Relaxed surfaces of Ti3Mo2Si3 (P63/mcm)

Miller indices refer to the conventional cell with roughly a = 7.3 Å, c = 5.0 Å. A slab's termination, or an adsorbate's site, needn't be the most stable one. Unless it was free, the lattice is the bulk crystal's, which may come from another functional.

A (10-10) slab (8 Mo, 12 Si and 12 Ti atoms), relaxed in r2SCAN+rVV10 with the first 12 atoms held:
32
Lattice="5.0752 0 0 0 7.3786 0 0 0 25.9058" pbc="T T F"
Si 1.269 2.236 11.223
Si 3.806 5.142 11.223
Mo 0 0 11.61
Mo 2.538 0 11.61
Ti 3.806 2.78 12.166
Ti 1.269 4.598 12.166
Si 3.806 0.783 13.74
Ti 1.269 1.871 13.74
Ti 3.806 5.507 13.74
Si 1.269 6.596 13.74
Ti 3.806 2.78 15.314
Ti 1.269 4.598 15.314
Si 1.269 2.975 7.287
Si 3.806 4.404 7.287
Ti 3.806 1.806 7.451
Ti 1.269 5.572 7.451
Ti 1.269 0.921 8.899
Ti 3.806 6.458 8.899
Mo 0 3.689 9.486
Mo 2.538 3.689 9.486
Si 3.806 1.45 9.882
Si 1.269 5.929 9.882
Mo 0 0 15.914
Mo 2.538 0 15.914
Si 1.269 2.24 16.181
Si 3.806 5.138 16.181
Mo 0 3.689 17.806
Mo 2.538 3.689 17.806
Si 3.806 1.447 17.898
Si 1.269 5.931 17.898
Ti 1.269 1.052 18.416
Ti 3.806 6.327 18.416

A (11-22) slab (20 Mo, 30 Si and 30 Ti atoms), relaxed in r2SCAN+rVV10:
80
Lattice="8.9555 0 0 0 12.7801 0 0 0 24.2663" pbc="T T F"
Si 0.361 0 7.508
Ti 4.683 1.681 7.702
Si 8.556 3.845 7.68
Si 8.556 8.935 7.68
Ti 4.683 11.099 7.702
Mo 1.529 2.205 7.966
Si 3.48 3.896 8.03
Mo 6.029 4.217 8.013
Mo 6.029 8.564 8.013
Si 3.48 8.884 8.03
Mo 1.529 10.576 7.966
Si 2.838 0 8.203
Ti 8.362 6.39 8.152
Ti 3.732 6.39 8.446
Ti 7.582 1.594 8.574
Ti 7.582 11.187 8.574
Ti 1.524 4.798 9.443
Si 6.115 6.39 9.397
Ti 1.524 7.982 9.443
Si 5.646 2.519 9.903
Si 5.646 10.262 9.903
Ti 5.292 0 9.981
Mo 3.035 2.085 9.981
Mo 7.489 4.284 10.033
Mo 7.489 8.496 10.033
Mo 3.035 10.695 9.981
Ti 0.868 0 10.106
Si 0.482 2.526 10.266
Si 0.482 10.254 10.266
Ti 4.519 4.784 10.605
Ti 4.519 7.996 10.605
Si 8.904 6.39 10.708
Si 3.149 0 11.551
Ti 7.487 1.565 11.614
Ti 7.487 11.215 11.614
Si 2.538 3.85 11.874
Si 2.538 8.93 11.874
Mo 4.478 2.138 12.133
Mo 0 4.248 12.133
Ti 2.314 6.39 12.08
Mo 0 8.532 12.133
Mo 4.478 10.642 12.133
Ti 6.641 6.39 12.187
Si 6.418 3.85 12.392
Si 6.418 8.93 12.392
Si 5.807 0 12.715
Ti 1.468 1.565 12.652
Ti 1.468 11.215 12.652
Si 0.052 6.39 13.559
Ti 4.436 4.784 13.661
Ti 4.436 7.996 13.661
Si 8.474 2.526 14
Si 8.474 10.254 14
Ti 8.087 0 14.16
Mo 1.466 4.284 14.234
Mo 1.466 8.496 14.234
Ti 3.663 0 14.285
Mo 5.92 2.085 14.285
Mo 5.92 10.695 14.285
Si 3.309 2.519 14.363
Si 3.309 10.262 14.363
Ti 7.432 4.798 14.824
Ti 7.432 7.982 14.824
Si 2.84 6.39 14.869
Ti 1.374 1.594 15.692
Ti 1.374 11.187 15.692
Ti 5.224 6.39 15.82
Si 6.117 0 16.063
Ti 0.594 6.39 16.115
Si 5.475 3.896 16.237
Si 5.475 8.884 16.237
Mo 7.426 2.205 16.3
Mo 2.926 4.217 16.253
Mo 2.926 8.564 16.253
Mo 7.426 10.576 16.3
Ti 4.272 1.681 16.564
Si 0.4 3.845 16.586
Si 0.4 8.935 16.586
Ti 4.272 11.099 16.564
Si 8.595 0 16.758

A (21-31) slab (20 Mo, 30 Si and 30 Ti atoms), relaxed in r2SCAN+rVV10:
80
Lattice="8.9555 0 0 2.7126 12.2521 0 0 0 24.9767" pbc="T T F"
Si 7.142 11.223 7.413
Mo 5.883 2.746 7.688
Ti 8.945 2.313 7.778
Si 6.902 7.234 7.884
Mo 4.324 7.433 7.925
Si 9.917 4.69 8.004
Si 4.739 4.962 8.132
Si 1.813 7.734 8.173
Ti 4.885 12.218 8.227
Ti 6.818 0.074 8.268
Ti 8.75 9.358 8.284
Mo 7.347 4.619 8.442
Ti 2.83 3.062 8.474
Ti 2.747 10.137 8.72
Si 4.443 1.086 8.774
Mo 5.73 9.357 8.79
Mo 8.807 6.521 9.436
Si 7.322 2.34 9.63
Ti 2.78 5.799 9.624
Mo 7.192 11.086 9.999
Ti 5.056 3.493 10.228
Ti 5.721 6.593 10.196
Si 3.816 8.279 10.224
Ti 8.986 0.524 10.257
Ti 9.594 3.59 10.332
Si 9.784 10.801 10.252
Si 4.62 11.058 10.402
Si 7.599 8.585 10.458
Mo 10.183 8.286 10.678
Ti 2.907 1.34 10.856
Mo 5.879 0.669 11.047
Si 7.388 4.829 10.985
Si 10.16 5.908 11.658
Mo 2.72 9.998 11.823
Ti 5.692 9.244 11.977
Mo 7.344 2.462 12.137
Si 0.971 2.077 12.362
Ti 2.878 4.137 12.378
Si 6.712 11.782 12.435
Si 4.793 2.489 12.542
Ti 7.96 7.118 12.484
Ti 3.545 7.153 12.493
Ti 8.627 10.134 12.598
Si 10.533 12.194 12.614
Mo 4.161 11.809 12.839
Ti 5.812 5.027 13
Mo 8.784 4.273 13.154
Si 10.3 8.363 13.319
Mo 2.913 1.35 13.929
Si 4.117 9.442 13.991
Ti 5.885 0.679 14.121
Mo 10.277 5.985 14.299
Si 3.906 5.686 14.519
Si 6.884 3.214 14.575
Ti 10.866 10.681 14.645
Ti 8.761 1.495 14.72
Si 1.721 3.47 14.724
Ti 6.448 10.778 14.748
Si 7.689 5.992 14.752
Ti 5.784 7.678 14.781
Mo 4.312 3.185 14.977
Si 4.183 11.931 15.347
Ti 8.724 8.472 15.353
Mo 2.698 7.75 15.54
Si 4.348 0.932 16.203
Mo 5.775 4.914 16.187
Ti 8.757 4.134 16.257
Mo 4.157 9.653 16.535
Ti 8.675 11.209 16.503
Ti 1.973 1.945 16.709
Ti 6.62 2.053 16.75
Ti 2.754 4.913 16.693
Si 9.692 6.537 16.803
Si 6.766 9.309 16.845
Si 10.543 9.582 16.973
Mo 7.181 6.838 17.052
Si 4.602 7.037 17.093
Ti 11.515 11.958 17.199
Mo 5.621 11.525 17.289
Si 4.363 3.048 17.563

A (10-12) slab (20 Mo, 30 Si and 30 Ti atoms), relaxed in r2SCAN+rVV10:
80
Lattice="7.3786 0 0 0 13.7509 0 0 0 25.9915" pbc="T T F"
Si 5.887 1.939 7.545
Si 5.181 8.814 7.545
Mo 0.163 3.832 7.974
Mo 3.526 10.708 7.974
Ti 0.744 0.93 8.112
Ti 2.946 7.806 8.112
Si 0.823 6.343 8.164
Si 2.866 13.218 8.164
Ti 5.619 6.474 8.432
Ti 5.449 13.349 8.432
Mo 3.602 1.889 8.644
Mo 0.088 8.765 8.644
Si 5.12 3.989 8.801
Si 5.947 10.864 8.801
Ti 2.748 4.906 9.002
Ti 0.941 11.781 9.002
Si 1.453 2.769 9.794
Si 2.236 9.645 9.794
Ti 6.408 2.011 10.16
Mo 7.339 4.863 10.216
Ti 4.66 8.887 10.16
Mo 3.729 11.738 10.216
Ti 1.848 0.409 10.661
Si 4.46 0.479 10.666
Ti 1.841 7.284 10.661
Si 6.607 7.354 10.666
Mo 3.712 2.934 10.983
Mo 7.356 9.809 10.983
Ti 4.575 5.859 11.114
Ti 6.493 12.735 11.114
Si 2.216 4.974 11.601
Si 1.474 11.85 11.601
Si 5.919 3.782 12.127
Si 5.149 10.658 12.127
Ti 0.891 2.857 12.457
Ti 2.798 9.732 12.457
Mo 0.008 5.851 12.606
Mo 3.681 12.727 12.606
Si 2.914 1.405 12.996
Ti 5.556 1.405 12.996
Si 0.776 8.28 12.996
Ti 5.512 8.28 12.996
Mo 3.681 3.834 13.386
Mo 0.008 10.71 13.386
Ti 2.798 6.829 13.534
Ti 0.891 13.704 13.534
Si 5.149 5.903 13.864
Si 5.919 12.779 13.864
Si 1.474 4.711 14.39
Si 2.216 11.586 14.39
Ti 6.493 3.826 14.878
Ti 4.575 10.702 14.878
Mo 7.356 6.751 15.009
Mo 3.712 13.627 15.009
Si 4.46 2.331 15.326
Ti 1.848 2.401 15.33
Si 6.607 9.207 15.326
Ti 1.841 9.277 15.33
Ti 6.408 0.799 15.831
Mo 3.729 4.822 15.775
Ti 4.66 7.674 15.831
Mo 7.339 11.698 15.775
Si 1.453 0.04 16.197
Si 2.236 6.916 16.197
Ti 0.941 4.779 16.989
Ti 2.748 11.655 16.989
Si 5.947 5.697 17.19
Si 5.12 12.572 17.19
Mo 3.602 0.92 17.347
Mo 0.088 7.796 17.347
Ti 5.449 3.212 17.56
Ti 5.619 10.087 17.56
Si 2.866 3.342 17.827
Si 0.823 10.218 17.827
Ti 0.744 1.88 17.88
Ti 2.946 8.755 17.88
Mo 3.526 5.853 18.018
Mo 0.163 12.728 18.018
Si 5.887 0.871 18.446
Si 5.181 7.746 18.446

A (21-30) slab (20 Mo, 30 Si and 30 Ti atoms), relaxed in r2SCAN+rVV10:
80
Lattice="5.0752 0 0 0 19.5219 0 0 0 25.8987" pbc="T T F"
Si 3.806 14.811 7.426
Si 3.806 18.755 7.475
Ti 3.806 7.367 7.63
Si 1.269 8.426 7.803
Mo 2.55 1.484 7.894
Mo 5.062 1.484 7.894
Ti 3.806 12.373 7.979
Ti 1.269 14.178 8.116
Ti 3.806 4.223 8.192
Si 3.806 9.851 8.305
Si 1.269 3.606 8.416
Mo 0.014 16.762 8.55
Mo 2.524 16.762 8.55
Si 1.269 18.99 8.743
Ti 1.269 6.069 8.791
Ti 1.269 10.831 8.756
Si 3.806 6.168 9.784
Si 3.806 2.236 9.909
Ti 3.806 14.32 9.983
Ti 3.806 19.236 10.045
Mo 2.54 8.41 10.138
Mo 5.073 8.41 10.138
Si 1.269 15.349 10.302
Ti 1.269 1.52 10.417
Ti 3.806 11.149 10.538
Si 3.806 16.808 10.769
Mo 0.015 4.23 10.93
Mo 2.523 4.23 10.93
Ti 1.269 12.896 10.991
Ti 1.269 17.851 11.121
Si 1.269 10.372 11.229
Si 1.269 6.468 11.33
Si 3.806 13.102 12.218
Si 3.806 9.159 12.283
Ti 3.806 1.711 12.357
Ti 3.806 6.636 12.402
Mo 2.541 15.348 12.55
Mo 5.072 15.348 12.55
Si 1.269 2.748 12.688
Ti 3.806 18.105 12.943
Ti 1.269 8.389 12.956
Si 3.806 4.224 13.211
Mo 0.003 11.146 13.349
Mo 2.535 11.146 13.349
Ti 1.269 0.336 13.496
Ti 1.269 5.262 13.542
Si 1.269 17.335 13.616
Si 1.269 13.392 13.681
Si 3.806 0.504 14.569
Si 3.806 16.122 14.67
Ti 3.806 8.643 14.778
Ti 3.806 13.598 14.907
Mo 2.553 2.742 14.968
Mo 5.06 2.742 14.968
Si 1.269 9.686 15.13
Ti 1.269 15.345 15.36
Ti 3.806 5.452 15.482
Si 3.806 11.145 15.597
Mo 0.002 18.084 15.761
Mo 2.535 18.084 15.761
Ti 1.269 7.258 15.854
Ti 1.269 12.174 15.915
Si 1.269 4.736 15.99
Si 1.269 0.804 16.115
Ti 3.806 0.903 17.108
Ti 3.806 15.663 17.143
Si 3.806 7.504 17.155
Mo 2.551 9.732 17.349
Mo 5.061 9.732 17.349
Si 3.806 3.366 17.482
Si 1.269 16.643 17.594
Ti 1.269 2.749 17.706
Ti 3.806 12.316 17.783
Ti 1.269 14.121 17.92
Mo 0.013 5.488 18.005
Mo 2.525 5.488 18.005
Si 3.806 18.068 18.096
Ti 1.269 19.127 18.269
Si 1.269 7.739 18.424
Si 1.269 11.683 18.473

A (31-40) slab (24 Mo, 36 Si and 36 Ti atoms), relaxed in r2SCAN+rVV10:
96
Lattice="5.0752 0 0 0 26.6039 0 0 0 25.9775" pbc="T T F"
Si 3.806 2.225 7.36
Ti 1.269 1.675 8.118
Ti 3.806 21.347 8.111
Ti 3.806 26.423 8.15
Si 1.269 22.384 8.185
Mo 0.002 4.224 8.401
Mo 2.535 4.224 8.401
Si 1.269 6.446 8.417
Si 3.806 23.906 8.577
Si 3.806 13.108 8.929
Mo 2.549 15.4 9.043
Mo 5.063 15.4 9.043
Ti 3.806 18.143 9.018
Ti 1.269 24.877 8.95
Si 3.806 9.201 9.194
Si 1.269 17.592 9.243
Ti 3.806 6.657 9.258
Ti 1.269 20.101 9.372
Ti 1.269 8.572 9.853
Ti 3.806 1.942 9.958
Mo 0.013 11.21 10.145
Mo 2.525 11.21 10.145
Si 1.269 13.457 10.069
Si 1.269 2.99 10.245
Si 3.806 20.288 10.331
Mo 2.542 22.571 10.507
Mo 5.071 22.571 10.507
Si 3.806 4.463 10.597
Ti 3.806 25.357 10.718
Ti 1.269 5.576 10.881
Ti 1.269 0.54 11.036
Si 3.806 16.352 10.958
Ti 3.806 13.859 11.445
Si 1.269 24.626 11.443
Ti 1.269 15.713 11.507
Mo 0.011 18.473 11.7
Mo 2.526 18.473 11.7
Ti 3.806 8.829 11.758
Si 1.269 20.731 11.863
Si 1.269 9.922 12.002
Si 3.806 0.835 12.263
Si 3.806 11.46 12.356
Mo 2.542 3.106 12.47
Mo 5.071 3.106 12.47
Ti 1.269 12.509 12.529
Si 3.806 23.49 12.588
Ti 3.806 5.876 12.675
Ti 3.806 20.994 12.862
Ti 1.269 7.656 13.115
Ti 1.269 22.774 13.303
Si 1.269 5.16 13.389
Ti 3.806 16.141 13.448
Mo 0.004 25.545 13.507
Mo 2.533 25.545 13.507
Si 1.269 17.19 13.621
Si 1.269 1.212 13.714
Si 3.806 18.729 13.975
Si 3.806 7.919 14.114
Ti 1.269 19.821 14.22
Mo 2.549 10.177 14.277
Mo 5.064 10.177 14.277
Si 3.806 4.024 14.534
Ti 3.806 12.938 14.471
Ti 1.269 14.792 14.532
Ti 3.806 1.507 14.942
Si 1.269 12.298 15.02
Ti 3.806 23.075 15.097
Ti 1.269 3.293 15.259
Si 1.269 24.188 15.381
Mo 0.004 6.08 15.47
Mo 2.533 6.08 15.47
Si 1.269 8.363 15.647
Si 3.806 25.66 15.733
Mo 2.55 17.441 15.832
Mo 5.062 17.441 15.832
Si 3.806 15.193 15.909
Ti 1.269 0.104 16.02
Ti 3.806 20.078 16.124
Ti 3.806 8.549 16.606
Si 3.806 11.058 16.734
Ti 1.269 21.993 16.72
Si 1.269 19.45 16.784
Mo 0.012 13.25 16.935
Mo 2.526 13.25 16.935
Ti 3.806 3.774 17.027
Ti 1.269 10.508 16.96
Si 1.269 15.543 17.049
Si 1.269 4.745 17.401
Si 3.806 22.204 17.56
Mo 2.54 24.426 17.577
Mo 5.073 24.426 17.577
Ti 1.269 2.227 17.828
Si 3.806 6.266 17.792
Ti 3.806 0.371 17.859
Ti 1.269 7.303 17.866
Si 1.269 26.425 18.617

A (11-21) slab (16 Mo, 24 Si and 24 Ti atoms), relaxed in r2SCAN+rVV10 with the first 23 atoms held:
64
Lattice="8.9555 0 0 -0.1635 8.954 0 0 0 26.5239" pbc="T T F"
Ti 5.886 5.994 11.059
Ti 2.217 0.011 11.837
Ti -0.03 2.217 11.837
Mo 5.916 2.985 11.826
Mo 2.876 5.969 11.826
Ti 8.822 6.737 11.815
Ti 6.575 8.943 11.815
Ti 2.906 2.96 12.594
Si 4.552 1.043 12.889
Si 0.96 4.57 12.889
Si 4.792 4.881 13.206
Mo 7.354 4.449 13.318
Mo 4.314 7.434 13.318
Si 6.876 7.002 13.431
Si 7.28 1.886 13.748
Si 1.753 7.313 13.748
Ti 8.762 8.924 14.043
Ti 2.906 0.713 14.8
Ti 0.659 2.919 14.8
Ti 5.093 2.94 14.821
Ti 2.846 5.146 14.821
Mo 8.792 5.914 14.81
Mo 5.752 8.898 14.81
Si 1.25 1.273 7.445
Mo 7.656 1.075 7.597
Mo 0.935 7.674 7.597
Si 5.116 1.487 7.793
Si 1.393 5.143 7.793
Ti 3.061 3.117 8.217
Mo 3.022 0.012 8.766
Mo -0.043 3.022 8.766
Ti 5.979 3.804 8.868
Ti 3.694 6.047 8.868
Ti 8.229 6.123 8.964
Ti 5.972 8.339 8.964
Ti 0.071 0.072 9.588
Si 7.063 1.664 9.943
Si 1.535 7.092 9.943
Si 1.897 1.932 10.177
Mo 4.456 1.529 10.325
Mo 1.448 4.483 10.325
Si 4.028 4.102 10.458
Si 7.844 4.377 10.739
Si 4.233 7.922 10.739
Ti 5.776 5.883 15.607
Si 7.426 3.966 15.86
Si 3.83 7.497 15.86
Si 7.666 7.807 16.151
Mo 7.39 1.426 16.304
Mo 1.29 7.414 16.304
Si 0.98 0.998 16.44
Si 4.811 1.251 16.822
Ti 2.847 2.899 16.806
Si 1.163 4.833 16.822
Ti 5.755 3.601 17.673
Ti 3.495 5.82 17.673
Ti 7.896 5.859 17.705
Ti 5.714 8.002 17.705
Mo 8.754 2.909 17.831
Mo 2.749 8.806 17.831
Ti 8.596 8.754 18.444
Si 6.729 1.464 18.773
Si 1.656 1.686 18.807
Si 1.341 6.755 18.773

A (22-41) slab (24 Mo, 36 Si and 36 Ti atoms), relaxed in r2SCAN+rVV10:
96
Lattice="12.5488 0 0 6.041 10.9991 0 0 0 25.1021" pbc="T T F"
Si 7.844 0.238 7.509
Si 4.056 6.77 7.504
Mo 10.201 3.614 7.668
Si 12.746 7.53 7.804
Ti 10.483 0.506 7.986
Ti 15.14 8.936 7.958
Ti 5.494 8.969 7.961
Mo 12.261 4.995 8.314
Mo 10.29 8.318 8.364
Si 9.847 5.89 8.481
Ti 4.572 4.582 8.748
Ti 6.172 1.782 8.755
Si 8.714 2.167 8.91
Si 12.074 2.478 8.891
Si 6.205 6.642 8.918
Mo 14.494 6.094 9.025
Si 8.018 9.322 8.992
Mo 12.28 9.758 9.041
Ti 7.71 4.52 9.111
Ti 3.694 0.315 9.541
Ti 2.032 3.106 9.506
Ti 0.449 0.25 9.628
Si 16.717 9.879 9.839
Mo 16.487 7.316 10.019
Mo 14.357 10.897 10.03
Si 14.108 8.345 10.243
Ti 10.299 4.063 10.26
Ti 11.748 6.959 10.25
Ti 8.577 7.085 10.284
Si 12.964 4.764 10.71
Si 10.433 9.086 10.739
Mo 10.372 1.209 10.818
Mo 6.073 8.506 10.814
Si 5.984 0.579 10.918
Si 3.393 4.957 10.896
Ti 4.643 2.743 11.162
Ti 6.05 5.503 11.237
Ti 7.731 2.639 11.253
Si 2.261 1.345 11.373
Mo 12.441 2.392 11.647
Mo 8.091 9.765 11.665
Si 18.242 10.789 12.032
Ti 14.366 6.665 12.112
Ti 12.759 9.355 12.13
Ti 15.855 9.37 12.304
Si 8.475 0.489 12.515
Mo 14.476 3.629 12.539
Si 4.523 7.189 12.516
Si 10.115 3.085 12.587
Si 7.559 7.384 12.586
Mo 10.155 10.944 12.563
Ti 8.775 5.204 12.798
Ti 11.871 5.218 12.972
Ti 10.264 7.908 12.99
Si 6.389 3.784 13.07
Mo 3.991 4.809 13.437
Mo 6.149 1.182 13.455
Si 3.78 2.23 13.729
Ti 10.859 0.935 13.849
Ti 1.398 0.831 13.941
Ti 6.032 9.07 13.865
Si 12.606 2.995 14.184
Si 8.689 9.617 14.206
Mo 8.218 2.365 14.284
Mo 6.009 6.067 14.289
Si 14.198 5.487 14.363
Si 11.667 9.809 14.393
Ti 16.053 7.489 14.818
Ti 14.331 10.51 14.842
Si 10.522 6.228 14.86
Ti 12.883 7.614 14.852
Mo 10.274 3.677 15.072
Mo 8.144 7.257 15.083
Si 7.914 4.694 15.263
Ti 5.592 3.324 15.474
Ti 4.009 0.468 15.596
Ti 2.347 3.259 15.561
Ti 16.921 10.053 15.991
Mo 12.351 4.815 16.061
Si 4.064 5.251 16.11
Mo 10.137 8.48 16.077
Si 6.515 1.096 16.211
Si 9.876 1.408 16.192
Si 5.877 7.931 16.184
Ti 12.418 1.792 16.347
Ti 7.51 9.991 16.354
Si 14.783 8.683 16.621
Mo 14.34 6.255 16.738
Mo 12.37 9.578 16.788
Ti 8.107 3.068 17.116
Ti 6.588 5.604 17.141
Ti 9.491 5.637 17.144
Si 11.884 7.043 17.298
Mo 14.43 10.959 17.434
Si 10.746 3.336 17.594
Si 8.026 7.803 17.598
